Relaxed structures from a DFT study of these cases:
- an N dangling bond (backed by three Ga) with O in place of the N near the interface of SiO2 on the polar faces of Al0.25Ga0.75N
- an N dangling bond (backed by three Ga) near the interface of SiO2 on the polar faces of Al0.25Ga0.75N

They can include metastable forms and reference structures, such as a clean host or a free molecule. Learned potentials proposed many of the starting structures, and made any amorphous part.

A periodic cell (Al20Ga59H5N74O74Si33), relaxed in HSE06:
265
Lattice="11.4786 0 0 -0.4415 11.4701 0 0.8757 -0.6175 24.9292" pbc="T T T"
N 8.49 7.169 0.492
N 2.302 8.832 0.459
N 4.619 11.07 0.599
N 9.402 4.15 0.693
N 6.222 4.883 0.746
N 3.303 5.69 0.711
N 0.165 6.437 0.712
N 5.419 7.932 0.697
N 1.047 3.377 0.849
N 10.755 9.558 0.846
N 7.777 10.318 0.847
N 1.866 0.41 0.897
N 10.361 1.133 0.933
N 7.204 1.896 0.864
O 4.123 2.689 1.117
Ga 8.022 5.399 1.249
Ga 10.293 7.704 1.234
Ga 4.091 9.3 1.226
Ga 3.735 0.853 1.288
Ga 11.157 4.689 1.339
Ga 1.925 7.022 1.267
Ga 7.219 8.506 1.308
Al 1.05 10.055 1.293
Ga 6.79 0.077 1.36
Ga 8.998 2.388 1.406
Ga 2.785 3.97 1.425
Al 5.015 6.171 1.378
Al 9.483 10.85 1.433
Al 0.578 1.649 1.472
Ga 5.899 3.164 1.481
N 8.029 5.447 3.236
N 10.27 7.716 3.211
N 4.103 9.223 3.222
N 1.097 9.975 3.206
N 6.77 0.085 3.304
N 3.721 0.845 3.275
N 0.618 1.643 3.33
N 8.966 2.402 3.347
N 11.165 4.687 3.283
N 5.001 6.216 3.276
N 1.971 7.01 3.252
N 7.156 8.481 3.255
N 9.44 10.791 3.306
N 5.909 3.204 3.398
N 2.797 4.003 3.358
Ga 1.947 0.324 3.87
Ga 10.315 1.12 3.926
Ga 4.116 2.651 3.914
Ga 1.025 3.437 3.946
Ga 9.386 4.208 3.919
Al 6.315 4.972 3.914
Al 3.258 5.748 3.909
Ga 0.162 6.479 3.87
Ga 8.509 7.218 3.889
Al 5.42 7.986 3.863
Al 2.381 8.755 3.882
Ga 10.776 9.497 3.859
Ga 7.656 10.27 3.912
Ga 4.567 11.019 3.914
Ga 7.202 1.873 3.964
N 1.933 0.338 5.817
N 6.32 4.972 5.809
N 3.229 5.756 5.809
N 0.182 6.451 5.844
N 8.518 7.244 5.841
N 5.411 8.025 5.774
N 2.4 8.736 5.807
N 10.769 9.51 5.806
N 10.312 1.111 5.859
N 7.185 1.838 5.898
N 4.109 2.648 5.865
N 0.99 3.444 5.874
N 9.436 4.214 5.865
N 7.618 10.307 5.868
N 4.593 11.007 5.879
Ga 8.975 2.397 6.448
Ga 2.779 3.955 6.444
Al 11.178 4.696 6.446
Al 1.923 6.98 6.417
Al 4.139 9.253 6.443
Ga 1.051 10.03 6.445
Ga 9.425 10.779 6.44
Al 6.76 0.086 6.475
Ga 3.695 0.843 6.465
Ga 0.61 1.621 6.46
Ga 5.887 3.185 6.476
Ga 8.073 5.462 6.508
Ga 5.007 6.247 6.494
Ga 10.298 7.741 6.45
Ga 7.17 8.505 6.49
N 11.178 4.666 8.329
N 1.926 6.961 8.32
N 6.755 0.106 8.371
N 3.667 0.885 8.423
N 0.643 1.577 8.404
N 8.971 2.385 8.366
N 5.859 3.227 8.432
N 2.807 3.918 8.38
N 10.27 7.768 8.396
N 4.174 9.229 8.357
N 1.06 10.091 8.411
N 9.431 10.766 8.375
N 8.03 5.442 8.46
N 5.057 6.245 8.488
N 7.128 8.48 8.454
Al 4.112 2.676 8.931
Ga 0.112 6.462 8.927
Ga 2.378 8.761 8.905
Al 1.949 0.369 9.025
Ga 10.303 1.101 8.959
Ga 7.202 1.909 9.011
Ga 1.028 3.39 9.023
Ga 9.41 4.165 9.007
Ga 3.274 5.682 9.021
Ga 7.651 10.281 8.992
Ga 4.557 11.039 9.012
Al 6.315 4.95 9.128
Ga 8.507 7.238 9.096
Al 5.418 8.007 9.145
Ga 10.767 9.535 9.059
N 4.081 2.723 10.77
N 0.15 6.488 10.849
N 2.353 8.691 10.845
N 10.293 1.116 10.861
N 9.428 4.105 10.918
N 7.686 10.291 10.909
N 1.982 0.385 10.978
N 7.25 1.913 10.96
N 0.987 3.309 10.968
N 3.199 5.723 11.005
N 8.528 7.241 11.037
N 4.525 11.02 11.001
N 6.309 4.931 11.091
N 5.338 8.078 11.136
N 10.813 9.578 11.057
Al 1.87 6.952 11.16
Ga 6.787 0.113 11.509
Ga 3.791 0.992 11.464
Al 0.54 1.54 11.537
Al 9.017 2.368 11.536
Ga 11.192 4.672 11.509
Ga 1.158 10.049 11.523
Ga 9.423 10.833 11.528
Ga 5.817 3.08 11.571
Ga 2.742 3.891 11.64
Ga 8.157 5.406 11.656
Ga 10.325 7.736 11.725
Ga 7.213 8.542 11.677
Al 3.938 9.333 11.659
Ga 4.968 6.216 11.794
O 5.09 2.011 13.032
O 2.739 9.706 13.117
O 11.71 0.947 13.151
O 9.315 2.138 13.227
H 2.795 3.783 13.164
O 11.382 5.15 13.242
H 10.541 7.852 13.242
O 6.926 -0.076 13.278
O 8.698 5.256 13.37
O 7.525 8.922 13.443
O 4.971 6.055 13.623
O 9.077 11.048 13.706
Si 10.297 1.086 13.933
Si 7.495 10.414 14.027
Si 10.086 5.239 14.18
Si 5.22 2.283 14.641
O 3.287 7.691 14.692
Si 3.028 9.272 14.704
O 6.391 3.424 14.787
Si 4.152 6.348 14.979
O 4.399 10.047 14.98
O 3.745 2.71 15.151
O 10.181 4.004 15.212
O 10.095 6.55 15.167
O 3.015 5.216 15.256
O 10.638 1.46 15.465
O 5.632 1.027 15.553
O 6.937 10.49 15.555
O 1.172 3.225 15.686
Si 2.704 3.737 15.834
O 1.879 9.552 15.812
O 7.768 5.578 15.904
Si 5.398 10.937 15.88
Si 11.084 2.947 15.996
Si 7.14 4.065 16.081
O 5.072 6.55 16.339
Si 8.96 6.659 16.293
O 8.651 8.255 16.535
O 8.16 3 16.74
O 10.925 9.657 16.667
O 5.955 4.25 17.173
Si 0.977 9.396 17.166
O 2.985 3.77 17.404
Si 9.479 9.383 17.368
O 4.945 10.629 17.391
O 10.643 3.044 17.563
Si 5.608 5.747 17.676
O 9.482 6.168 17.744
O 8.608 10.725 17.656
O 1.088 7.939 17.918
Si 9.093 2.955 18.074
O 1.454 10.541 18.232
O 6.936 6.265 18.502
O 4.403 5.621 18.733
Si 3.144 4.598 18.759
O 8.908 1.58 18.877
Si 8.449 5.766 18.925
O 9.887 8.902 18.863
Si 5.41 -0.439 18.955
Si 8.499 0.034 18.989
O 1.843 5.537 18.973
O 8.608 4.155 19.064
O 6.934 -0.067 19.246
O 4.53 0.904 19.199
Si 1.4 7.062 19.273
Si 1.712 -0.378 19.76
O 3.406 3.43 19.833
O 4.481 9.727 19.809
O 2.122 1.169 19.981
O 2.632 7.805 20.003
Si 3.596 1.858 20.137
Si 9.983 9.833 20.195
O 11.22 10.856 20.182
O 8.929 6.485 20.283
O 11.599 6.885 20.276
O 8.7 10.788 20.292
Si 3.291 9.095 20.716
O 2.166 10.249 20.802
Si 10.205 7.118 21.055
O 10.07 8.709 21.33
O 4.289 1.911 21.592
O 5.701 -0.218 22.179
O 3.649 8.635 22.237
O 10.104 6.457 22.564
Si 5.221 1.219 22.701
O 5.372 4.225 23.185
O 6.147 8.644 23.182
O 11.487 4.287 23.302
O 2.765 4.714 23.338
O 1.56 7.329 23.272
O 10.211 1.928 23.384
O 6.48 1.96 23.393
O 8.787 4.126 23.413
O 7.397 6.263 23.404
O 1.551 0.869 23.516
Ga 6.019 10.383 23.541
O 8.207 -0.572 23.57
O 4.676 6.621 23.567
O 8.741 8.323 23.576
Si 2.721 8.381 23.559
O 10.338 10.348 23.642
Ga 7.014 3.723 23.725
Ga 1.204 5.579 23.684
Si 8.958 6.735 23.677
O 2.073 9.884 23.683
Si 10.214 3.47 23.805
Si 4.219 5.074 23.833
Ga 11.28 0.594 23.88
O 4.129 0.744 23.88
Si 6.152 7.241 23.851
Si 8.865 9.849 24.007
Si 2.729 -0.036 24.072
H 8.039 1.248 24.769
H 1.944 2.735 24.755
H 11.579 9.036 24.756

A periodic cell (Al20Ga59H5N74O74Si33, charge +1, net moment 1 μB), relaxed in HSE06:
265
Lattice="11.4786 0 0 -0.4415 11.4701 0 0.8757 -0.6175 24.9292" pbc="T T T"
N 8.495 7.168 0.486
N 2.305 8.829 0.456
N 4.623 11.068 0.596
N 9.408 4.148 0.691
N 6.227 4.88 0.745
N 3.308 5.687 0.708
N 0.171 6.434 0.712
N 5.423 7.93 0.693
N 1.052 3.373 0.849
N 10.759 9.555 0.844
N 7.782 10.314 0.843
N 1.87 0.406 0.895
N 10.365 1.13 0.933
N 7.209 1.893 0.863
O 4.128 2.685 1.117
Ga 8.027 5.397 1.245
Ga 10.298 7.702 1.231
Ga 4.095 9.298 1.221
Ga 3.74 0.849 1.285
Ga 11.162 4.686 1.338
Ga 1.931 7.019 1.265
Ga 7.223 8.504 1.304
Al 1.054 10.052 1.291
Ga 6.795 0.074 1.356
Ga 9.003 2.386 1.404
Ga 2.79 3.966 1.421
Al 5.02 6.168 1.374
Al 9.487 10.847 1.431
Al 0.583 1.646 1.471
Ga 5.905 3.16 1.478
N 8.035 5.443 3.236
N 10.276 7.712 3.211
N 4.108 9.22 3.221
N 1.101 9.971 3.207
N 6.777 0.08 3.304
N 3.725 0.839 3.274
N 0.623 1.638 3.33
N 8.973 2.398 3.348
N 11.171 4.684 3.284
N 5.006 6.213 3.274
N 1.976 7.006 3.252
N 7.163 8.477 3.254
N 9.445 10.786 3.306
N 5.915 3.199 3.397
N 2.802 3.998 3.357
Ga 1.953 0.319 3.866
Ga 10.32 1.115 3.923
Ga 4.122 2.646 3.907
Ga 1.03 3.432 3.941
Ga 9.391 4.203 3.914
Al 6.32 4.967 3.907
Al 3.263 5.744 3.903
Ga 0.168 6.475 3.866
Ga 8.515 7.214 3.884
Al 5.426 7.982 3.856
Al 2.387 8.751 3.878
Ga 10.781 9.492 3.856
Ga 7.662 10.266 3.909
Ga 4.573 11.015 3.908
Ga 7.208 1.868 3.959
N 1.939 0.331 5.817
N 6.325 4.966 5.806
N 3.235 5.751 5.808
N 0.188 6.446 5.848
N 8.525 7.239 5.842
N 5.419 8.02 5.77
N 2.406 8.731 5.809
N 10.774 9.504 5.809
N 10.318 1.103 5.861
N 7.192 1.833 5.897
N 4.115 2.641 5.863
N 0.996 3.437 5.874
N 9.442 4.207 5.866
N 7.626 10.302 5.87
N 4.6 11.002 5.878
Ga 8.981 2.389 6.441
Ga 2.786 3.949 6.432
Al 11.185 4.689 6.437
Al 1.931 6.976 6.412
Ga 10.303 7.736 6.446
Al 4.147 9.248 6.435
Ga 1.056 10.024 6.438
Ga 9.432 10.773 6.439
Al 6.767 0.081 6.469
Ga 3.7 0.837 6.458
Ga 0.616 1.614 6.453
Ga 5.893 3.178 6.465
Ga 8.078 5.456 6.497
Ga 5.014 6.243 6.482
Ga 7.176 8.501 6.481
N 11.186 4.659 8.328
N 1.935 6.956 8.325
N 6.765 0.1 8.371
N 3.671 0.876 8.422
N 0.648 1.569 8.403
N 8.979 2.376 8.366
N 5.865 3.218 8.428
N 2.816 3.911 8.374
N 10.276 7.761 8.406
N 4.185 9.224 8.353
N 1.063 10.082 8.414
N 9.442 10.758 8.386
N 8.033 5.436 8.457
N 5.065 6.243 8.482
N 7.137 8.476 8.454
Al 4.118 2.667 8.919
Ga 0.123 6.454 8.91
Ga 2.39 8.761 8.893
Al 1.952 0.359 9.021
Ga 10.312 1.096 8.957
Ga 7.208 1.903 9.002
Ga 1.041 3.379 9.005
Ga 9.413 4.158 8.985
Ga 3.287 5.672 9.006
Ga 7.658 10.275 8.986
Ga 4.564 11.034 8.999
Al 6.314 4.942 9.11
Ga 8.507 7.23 9.082
Al 5.428 8.002 9.136
Ga 10.779 9.526 9.058
N 4.085 2.713 10.762
N 2.37 8.689 10.835
N 10.301 1.112 10.87
N 9.432 4.108 10.903
N 0.171 6.474 10.852
N 7.696 10.285 10.911
N 1.981 0.373 10.98
N 7.261 1.909 10.96
N 0.999 3.301 10.958
N 3.216 5.715 10.997
N 8.518 7.225 11.042
N 4.533 11.016 10.994
N 6.303 4.92 11.078
Al 1.897 6.951 11.123
N 5.354 8.077 11.144
N 10.827 9.561 11.105
Ga 3.788 0.98 11.441
Ga 6.79 0.109 11.497
Al 0.553 1.536 11.538
Al 9.025 2.371 11.524
Ga 11.207 4.659 11.453
Ga 9.429 10.83 11.516
Ga 5.819 3.07 11.559
Ga 2.756 3.886 11.629
Ga 8.137 5.387 11.61
Al 3.952 9.33 11.643
Ga 1.187 10.038 11.551
Ga 10.33 7.714 11.704
Ga 7.222 8.547 11.685
Ga 4.975 6.214 11.786
O 5.099 2.017 13.03
O 2.715 9.715 13.105
O 11.724 0.982 13.169
O 9.358 2.227 13.229
H 2.789 3.793 13.156
O 11.321 5.109 13.224
O 6.919 -0.098 13.268
O 8.615 5.192 13.367
O 7.622 8.936 13.452
O 4.99 6.078 13.623
O 9.074 11.112 13.739
Si 10.309 1.139 13.934
Si 7.51 10.435 14.033
Si 10.011 5.11 14.103
H 10.066 7.425 14.503
Si 5.206 2.282 14.635
O 3.282 7.703 14.685
Si 3.017 9.284 14.69
O 6.374 3.43 14.803
Si 4.156 6.365 14.969
O 4.388 10.059 14.96
O 3.731 2.713 15.144
O 9.991 6.624 15.06
O 3.02 5.231 15.241
O 10.187 4.146 15.351
O 5.63 1.032 15.55
O 10.624 1.549 15.465
O 6.926 10.487 15.553
O 1.168 3.283 15.713
Si 2.718 3.758 15.836
O 1.861 9.556 15.794
O 7.751 5.585 15.86
Si 5.385 10.939 15.873
Si 11.094 2.997 16.049
Si 7.115 4.057 16.093
O 5.071 6.561 16.339
Si 8.837 6.689 16.335
O 8.64 8.288 16.501
O 10.913 9.64 16.634
O 8.172 3.029 16.744
O 5.962 4.273 17.199
Si 0.975 9.406 17.158
O 3.029 3.796 17.398
Si 9.476 9.421 17.368
O 4.922 10.627 17.379
O 10.645 3.06 17.608
O 8.609 10.758 17.643
Si 5.597 5.772 17.685
O 9.481 6.171 17.703
O 1.075 7.947 17.902
Si 9.086 2.967 18.095
O 1.431 10.559 18.214
O 6.962 6.309 18.452
Si 3.152 4.611 18.767
O 4.414 5.64 18.758
O 9.869 8.915 18.848
Si 5.388 -0.428 18.943
O 8.888 1.595 18.889
O 1.845 5.548 18.943
Si 8.453 5.786 18.927
Si 8.481 0.046 18.991
O 8.601 4.181 19.067
O 6.917 -0.06 19.218
O 4.519 0.921 19.179
Si 1.403 7.071 19.262
Si 1.698 -0.366 19.751
O 3.396 3.44 19.834
O 4.463 9.744 19.801
O 2.118 1.176 19.977
O 2.637 7.811 19.979
Si 3.593 1.866 20.138
O 11.196 10.882 20.148
Si 9.974 9.846 20.19
O 8.941 6.523 20.258
O 11.6 6.889 20.258
O 8.678 10.783 20.283
Si 3.28 9.101 20.712
O 2.135 10.239 20.784
Si 10.219 7.13 21.059
O 10.089 8.722 21.318
O 4.296 1.911 21.584
O 5.703 -0.218 22.174
O 3.643 8.634 22.224
O 10.1 6.457 22.55
Si 5.225 1.219 22.699
O 5.379 4.229 23.178
O 6.147 8.643 23.175
O 11.486 4.293 23.297
O 2.771 4.71 23.332
O 1.562 7.325 23.266
O 10.217 1.929 23.379
O 6.484 1.96 23.388
O 8.792 4.13 23.41
O 7.398 6.264 23.396
O 1.554 0.866 23.512
Ga 6.022 10.382 23.537
O 8.211 -0.574 23.564
O 4.676 6.622 23.563
O 8.75 8.323 23.564
Si 2.723 8.378 23.557
O 10.341 10.349 23.636
Ga 7.019 3.721 23.724
Ga 1.213 5.575 23.686
Si 8.958 6.734 23.674
O 2.079 9.883 23.677
Si 10.219 3.47 23.803
Si 4.224 5.073 23.829
Si 6.152 7.241 23.846
Ga 11.284 0.595 23.88
O 4.13 0.746 23.876
Si 8.869 9.848 24.003
Si 2.732 -0.037 24.07
H 8.046 1.245 24.767
H 1.948 2.731 24.755
H 11.583 9.035 24.754

A periodic cell (Al20Ga59H5N74O74Si33, charge +2), relaxed in HSE06:
265
Lattice="11.4786 0 0 -0.4415 11.4701 0 0.8757 -0.6175 24.9292" pbc="T T T"
N 8.494 7.165 0.492
N 2.305 8.827 0.459
N 4.624 11.067 0.596
N 9.408 4.147 0.697
N 6.226 4.88 0.749
N 3.306 5.687 0.711
N 0.17 6.433 0.718
N 5.422 7.93 0.695
N 10.759 9.552 0.85
N 1.87 0.404 0.897
N 10.365 1.129 0.936
N 7.209 1.892 0.864
N 1.05 3.373 0.852
N 7.782 10.313 0.85
O 4.127 2.685 1.124
Ga 8.026 5.395 1.244
Ga 10.297 7.7 1.23
Ga 4.094 9.298 1.216
Ga 3.74 0.849 1.277
Ga 11.162 4.686 1.339
Ga 1.931 7.019 1.263
Ga 7.222 8.503 1.302
Al 1.054 10.05 1.289
Ga 6.794 0.074 1.352
Ga 9.003 2.384 1.402
Ga 2.789 3.966 1.419
Al 5.019 6.168 1.372
Al 9.488 10.846 1.431
Al 0.583 1.645 1.468
Ga 5.904 3.159 1.475
N 8.036 5.444 3.241
N 10.277 7.712 3.22
N 4.108 9.22 3.222
N 1.1 9.971 3.211
N 6.777 0.081 3.304
N 3.725 0.839 3.274
N 0.624 1.638 3.331
N 11.172 4.684 3.291
N 5.006 6.212 3.275
N 1.975 7.005 3.26
N 7.164 8.476 3.258
N 9.447 10.786 3.312
N 8.973 2.397 3.35
N 5.915 3.198 3.398
N 2.802 3.998 3.359
Al 5.425 7.982 3.848
Ga 1.954 0.321 3.858
Ga 10.322 1.117 3.917
Ga 4.122 2.645 3.899
Ga 1.032 3.43 3.937
Ga 9.391 4.201 3.908
Al 6.319 4.966 3.9
Al 3.264 5.743 3.899
Ga 0.169 6.475 3.863
Ga 8.515 7.213 3.882
Al 2.388 8.751 3.873
Ga 10.782 9.492 3.853
Ga 7.662 10.268 3.9
Ga 4.573 11.015 3.901
Ga 7.208 1.868 3.955
N 1.939 0.334 5.817
N 6.325 4.964 5.805
N 3.236 5.749 5.81
N 5.417 8.021 5.768
N 2.407 8.733 5.812
N 10.774 9.504 5.82
N 10.32 1.106 5.864
N 7.194 1.834 5.899
N 4.115 2.641 5.863
N 0.998 3.435 5.875
N 9.442 4.205 5.867
N 0.188 6.447 5.865
N 8.525 7.239 5.855
N 7.626 10.304 5.87
N 4.6 11.004 5.878
Ga 8.981 2.389 6.438
Ga 2.787 3.946 6.425
Al 11.184 4.681 6.427
Al 1.939 6.978 6.401
Ga 10.303 7.737 6.438
Al 4.149 9.252 6.426
Ga 1.062 10.029 6.423
Ga 9.429 10.78 6.424
Al 6.766 0.083 6.462
Ga 3.702 0.838 6.45
Ga 0.618 1.614 6.451
Ga 5.892 3.176 6.458
Ga 8.076 5.447 6.482
Ga 5.016 6.242 6.47
Ga 7.171 8.507 6.464
N 11.186 4.651 8.327
N 1.947 6.959 8.327
N 6.767 0.101 8.371
N 3.673 0.876 8.421
N 0.65 1.57 8.411
N 8.981 2.379 8.372
N 5.864 3.216 8.427
N 2.813 3.908 8.374
N 10.277 7.763 8.444
N 7.128 8.482 8.447
N 4.186 9.228 8.351
N 1.069 10.091 8.413
N 9.44 10.766 8.383
N 8.03 5.426 8.454
N 5.071 6.243 8.479
Al 4.119 2.664 8.915
Ga 0.149 6.435 8.852
Ga 2.396 8.771 8.885
Al 1.96 0.367 9.024
Ga 10.313 1.102 8.957
Ga 7.208 1.904 8.997
Ga 1.044 3.377 9.01
Ga 9.415 4.156 8.988
Ga 3.3 5.662 8.993
Ga 8.466 7.219 9.026
Ga 10.789 9.563 9.004
Ga 7.657 10.28 8.981
Ga 4.565 11.038 8.994
Al 6.309 4.936 9.104
Al 5.421 8.002 9.126
N 4.084 2.715 10.761
N 0.189 6.479 10.827
N 2.375 8.697 10.83
N 10.307 1.1 10.873
N 9.438 4.112 10.918
N 7.702 10.281 10.906
N 1.983 0.375 10.987
N 7.264 1.91 10.959
N 0.993 3.312 10.976
N 3.22 5.711 10.987
N 8.51 7.219 11.029
N 4.535 11.018 10.994
N 6.304 4.922 11.078
Al 1.924 6.959 11.09
N 5.357 8.074 11.14
N 10.834 9.548 11.16
Ga 10.309 7.722 11.253
Ga 6.791 0.111 11.492
Ga 3.797 0.986 11.457
Al 0.554 1.534 11.543
Al 9.029 2.362 11.523
Ga 11.206 4.662 11.478
Ga 5.818 3.066 11.557
Ga 2.763 3.886 11.631
Ga 8.127 5.368 11.62
Al 3.961 9.333 11.636
Ga 1.219 10.047 11.588
Ga 9.417 10.836 11.553
Ga 7.206 8.561 11.686
Ga 4.973 6.212 11.79
O 5.088 2.004 13.023
O 2.681 9.726 13.102
O 11.725 0.968 13.17
O 9.365 2.22 13.225
H 2.79 3.809 13.159
O 11.283 5.306 13.205
O 6.918 -0.11 13.26
O 8.601 5.248 13.382
O 7.629 8.928 13.441
O 4.976 6.078 13.622
O 9.072 11.102 13.717
Si 10.311 1.13 13.937
Si 7.502 10.422 14.031
Si 9.995 5.154 14.113
Si 5.206 2.28 14.63
O 3.259 7.706 14.659
Si 2.999 9.289 14.692
O 6.376 3.429 14.78
O 4.371 10.066 14.944
Si 4.137 6.369 14.965
O 3.737 2.723 15.14
O 9.978 6.634 15.111
O 2.998 5.236 15.237
O 10.214 4.098 15.268
H 10.828 7.041 15.323
O 5.633 1.03 15.541
O 10.626 1.521 15.47
O 6.913 10.474 15.546
O 1.171 3.266 15.699
Si 2.716 3.757 15.838
O 7.741 5.603 15.831
O 1.842 9.546 15.796
Si 5.373 10.936 15.87
Si 11.098 2.977 16.035
Si 7.104 4.07 16.074
O 5.048 6.577 16.333
Si 8.783 6.713 16.364
O 8.59 8.304 16.538
O 10.896 9.587 16.612
O 8.172 3.059 16.726
O 5.944 4.288 17.169
Si 0.958 9.396 17.167
O 3.015 3.802 17.398
Si 9.461 9.43 17.377
O 4.902 10.623 17.37
O 10.634 3.085 17.585
O 8.619 10.782 17.633
Si 5.577 5.78 17.678
O 9.458 6.181 17.712
O 1.062 7.922 17.883
Si 9.078 2.985 18.085
O 1.393 10.548 18.224
O 6.948 6.313 18.435
Si 3.141 4.609 18.774
O 4.401 5.642 18.754
Si 5.383 -0.432 18.939
O 8.881 1.612 18.871
Si 8.434 5.791 18.94
O 9.875 8.938 18.854
Si 8.478 0.062 18.982
O 1.832 5.544 18.956
O 8.588 4.188 19.066
O 6.914 -0.058 19.191
O 4.513 0.915 19.179
Si 1.389 7.067 19.267
Si 1.688 -0.362 19.764
O 3.398 3.437 19.833
O 4.466 9.737 19.795
O 2.111 1.18 19.968
O 2.62 7.824 19.967
Si 3.589 1.862 20.14
Si 9.964 9.861 20.205
O 11.194 10.889 20.184
O 8.918 6.533 20.266
O 11.579 6.9 20.253
O 8.671 10.804 20.277
Si 3.279 9.103 20.709
O 2.146 10.251 20.785
Si 10.202 7.138 21.064
O 10.062 8.729 21.325
O 4.288 1.906 21.586
O 5.704 -0.217 22.171
O 3.639 8.627 22.218
O 10.095 6.457 22.551
Si 5.223 1.218 22.7
O 5.379 4.231 23.18
O 6.142 8.642 23.175
O 11.485 4.293 23.302
O 2.768 4.706 23.337
O 1.561 7.323 23.268
O 10.212 1.928 23.387
O 6.482 1.961 23.39
O 8.793 4.135 23.419
O 7.394 6.261 23.399
O 1.553 0.864 23.516
Ga 6.023 10.382 23.532
O 8.212 -0.576 23.569
O 4.67 6.623 23.568
O 8.744 8.318 23.577
Si 2.724 8.373 23.555
O 10.341 10.345 23.643
Ga 7.018 3.722 23.723
Ga 1.212 5.573 23.688
Si 8.954 6.728 23.679
O 2.083 9.879 23.679
Si 10.218 3.47 23.807
Si 4.222 5.072 23.83
Si 6.149 7.24 23.846
Ga 11.282 0.592 23.88
O 4.132 0.742 23.88
Si 8.869 9.844 24.009
Si 2.732 -0.04 24.07
H 8.047 1.245 24.768
H 1.946 2.733 24.757
H 11.581 9.031 24.759
